Relaxed structures: Pnma YF3(101) on R-3m KHoS2(0001)

1 cell of YF3(101) on 4 of KHoS2(0001), with [010] along [1-100]; the film is strained by +3.8% and +1.4% in the plane and −1.8% along its normal. The learned potential PET-MAD placed the film on the substrate, for up to three pairs of terminations. DFT then relaxed up to 6 Å on each side of the interface, with the rest of the substrate held and the rest of the film rigid, and the same atoms of each slab alone.

The interface (72 F, 12 Ho, 12 K, 24 S and 24 Y atoms), relaxed in r2SCAN+rVV10:
144
Lattice="-5.9993 -3.4637 0 3.9996 -6.9274 0 0 0 57.6" pbc="T T F"
K -0.024 -6.943 7.088
K -2.024 -3.479 7.088
S 1.994 -8.084 8.938
S -0.006 -4.621 8.938
S -1.997 -8.079 8.973
S -3.997 -4.615 8.973
Ho 2.013 -5.767 10.426
Ho 0.013 -2.304 10.426
Ho -0.021 -9.248 10.468
Ho -2.02 -5.784 10.468
S 0.014 -6.918 11.947
S 3.984 -6.935 11.948
S -1.986 -3.454 11.947
S 1.985 -3.471 11.948
K -2 -8.082 14.082
K -4 -4.618 14.082
K 0 -4.618 14.082
K -2 -1.155 14.082
S -2 -5.773 16.243
S 2 -5.773 16.243
S -4 -2.309 16.243
S 0 -2.309 16.243
Ho 0 -6.927 17.718
Ho -2 -3.464 17.718
Ho 2 -3.464 17.718
Ho 0 0 17.718
S -2 -8.082 19.194
S -4 -4.618 19.194
S 0 -4.618 19.194
S -2 -1.155 19.194
K -2 -5.773 21.354
K 2 -5.773 21.354
K -4 -2.309 21.354
K 0 -2.309 21.354
S -0.006 -6.916 23.515
S 3.984 -6.934 23.49
S 1.976 -3.463 23.503
S -1.972 -3.429 23.535
Ho -2.033 -8.09 24.985
Ho 1.982 -8.039 24.987
Ho -3.975 -4.614 24.95
Ho 0.018 -4.627 25.008
S -1.98 -5.799 26.393
S 1.997 -5.77 26.475
S -4.091 -2.369 26.462
S 0.036 -2.146 26.5
K -1.905 -3.441 28.275
K -0.01 -7.008 28.51
Y -5.686 -3.875 28.899
F -3.741 -5.015 28.977
F -2.67 -8.834 29.331
F 2.208 -7.918 29.566
F -4.088 -2.445 29.716
F 0.226 -2.536 29.774
Y -3.798 -7.006 29.911
F 0.756 -5.153 30.338
F -1.726 -6.586 30.486
F -1.906 -3.916 30.634
Y -2.657 -2.031 31.422
Y -0.772 -5.219 31.867
F -0.723 -1.13 32.017
F -4.046 -6.628 32.061
F -4.28 -3.381 32.107
F 0.349 -7.22 32.391
F -1.706 -3.473 33.044
F -2.677 -8.845 33.29
F -1.696 -6.261 33.557
F 0.582 -4.97 33.573
Y -5.63 -3.774 33.769
Y -3.703 -7.086 34.277
F 0.044 -9.14 34.366
F 2.199 -7.895 34.368
F -3.568 -4.751 34.538
F 0.225 -2.555 34.542
Y 0.173 -6.887 34.824
Y -2.002 -3.104 35.22
F -1.848 -7.726 35.521
F 1.918 -5.55 35.522
F -0.872 -5.076 35.948
F -5.734 -3.57 36.067
F 0.917 -8.169 36.536
F -3.944 -6.664 36.657
F -2.967 -4.012 37.082
F -0.738 -2.722 37.081
Y -2.812 -8.634 37.38
Y -4.989 -4.861 37.833
F -1.249 -6.983 37.903
F 0.98 -5.692 37.905
F -0.836 -9.488 38.224
F 2.937 -7.312 38.221
Y -1.095 -4.681 38.291
Y 0.729 -7.835 38.742
F -3.116 -5.53 39.044
F 0.65 -3.354 39.044
F -2.14 -2.88 39.47
F -3.002 -8.302 39.589
F -0.351 -5.972 40.058
F -5.212 -4.468 40.18
F -0.235 -8.744 40.604
F 1.994 -7.453 40.603
Y -4.08 -6.438 40.903
Y -2.258 -9.593 41.355
F -2.517 -4.787 41.425
F -0.288 -3.496 41.427
F -2.104 -7.292 41.746
F 1.669 -5.116 41.743
Y -2.363 -2.485 41.813
Y -0.538 -5.639 42.264
F -4.383 -3.334 42.566
F -0.618 -1.158 42.567
F 0.591 -7.611 42.992
F -4.27 -6.106 43.111
F -1.619 -3.776 43.58
F -2.48 -9.2 43.702
F -1.503 -6.548 44.127
F 0.726 -5.257 44.125
Y -5.348 -4.242 44.425
Y -3.526 -7.397 44.877
F -3.784 -2.591 44.947
F -1.556 -1.3 44.949
Y 0.364 -7.207 45.331
F -3.379 -5.101 45.26
F 0.412 -2.911 45.256
Y -1.782 -3.49 45.804
F -1.649 -8.092 46.065
F 2.14 -5.904 46.062
F -0.661 -5.435 46.514
F -5.542 -3.9 46.726
F 1.075 -8.438 47.117
F -3.73 -7.037 47.253
F -2.784 -4.348 47.625
F -0.538 -3.05 47.623
Y -2.568 -9.054 47.888
F -1.185 -7.37 48.5
F 1.283 -5.946 48.5
Y -4.729 -5.316 48.468
F -4.681 -2.886 49.036
F -0.852 -0.677 49.033
Y -0.943 -4.945 49.056
Y 0.907 -8.145 49.279
F -2.959 -5.61 49.746
F 0.646 -3.532 49.742
F -2.06 -3.013 49.944
F 0.003 -6.582 50.545

The strained slab of Pnma YF3(101) alone (72 F and 24 Y atoms), relaxed in r2SCAN+rVV10:
96
Lattice="-5.9993 -3.4637 0 3.9996 -6.9274 0 0 0 34.56" pbc="T T F"
F -3.294 -7.725 6.598
F -5.252 -4.328 7.206
F -0.35 -8.659 7.367
F 2.048 -7.273 7.369
Y -4.208 -6.139 7.831
Y -2.361 -9.333 8.046
F -2.638 -4.449 8.095
F -0.459 -3.186 8.095
F -2.112 -6.893 8.614
F 1.393 -4.864 8.612
Y -2.588 -2.013 8.652
Y -0.749 -5.202 9.231
F -4.53 -2.98 9.494
F -0.78 -0.815 9.495
F 0.417 -7.221 9.865
F -4.373 -5.851 9.98
F -1.776 -3.422 10.39
F -2.665 -8.809 10.609
F -1.671 -6.158 11.052
F 0.538 -4.881 11.054
Y -5.548 -3.815 11.313
Y -3.688 -7.038 11.787
F 0.057 -9.141 11.859
F 2.26 -7.868 11.861
F -3.546 -4.706 12.129
F 0.221 -2.532 12.13
Y 0.206 -6.858 12.236
Y -1.972 -3.081 12.687
F -1.817 -7.703 12.988
F 1.948 -5.528 12.989
F -0.842 -5.053 13.415
F -5.703 -3.548 13.533
F 0.947 -8.146 14.003
F -3.914 -6.642 14.124
F -2.936 -3.99 14.549
F -0.707 -2.699 14.548
Y -2.781 -8.611 14.847
Y -4.959 -4.839 15.299
F -1.218 -6.961 15.37
F 1.011 -5.67 15.372
F -0.805 -9.465 15.69
F 2.968 -7.289 15.687
Y -1.064 -4.658 15.758
Y 0.76 -7.813 16.209
F -3.085 -5.507 16.51
F 0.681 -3.332 16.511
F -2.11 -2.857 16.937
F -2.971 -8.279 17.055
F -0.321 -5.95 17.525
F -5.182 -4.446 17.646
F -0.205 -8.721 18.071
F 2.024 -7.431 18.07
Y -4.049 -6.415 18.369
Y -2.227 -9.57 18.822
F -2.486 -4.765 18.892
F -0.257 -3.474 18.894
F -2.073 -7.269 19.213
F 1.7 -5.093 19.209
Y -2.332 -2.462 19.28
Y -0.508 -5.617 19.731
F -4.353 -3.311 20.032
F -0.587 -1.135 20.033
F 0.622 -7.588 20.459
F -4.239 -6.083 20.578
F -1.589 -3.754 21.047
F -2.45 -9.177 21.168
F -1.473 -6.525 21.593
F 0.756 -5.234 21.592
Y -5.317 -4.219 21.892
Y -3.495 -7.374 22.344
F -3.754 -2.569 22.414
F -1.525 -1.278 22.416
F -3.348 -5.079 22.727
F 0.442 -2.889 22.723
Y 0.394 -7.184 22.798
Y -1.751 -3.468 23.27
F -1.618 -8.069 23.531
F 2.171 -5.881 23.529
F -0.63 -5.413 23.981
F -5.512 -3.877 24.192
F 1.106 -8.416 24.583
F -3.699 -7.015 24.719
F -2.754 -4.326 25.091
F -0.507 -3.027 25.09
Y -2.537 -9.031 25.355
Y -4.698 -5.293 25.934
F -1.154 -7.348 25.967
F 1.314 -5.923 25.966
Y -0.912 -4.923 26.523
F -4.65 -2.863 26.503
F -0.821 -0.654 26.5
Y 0.938 -8.122 26.745
F -2.928 -5.588 27.212
F 0.676 -3.51 27.209
F -2.029 -2.99 27.411
F 0.033 -6.559 28.012
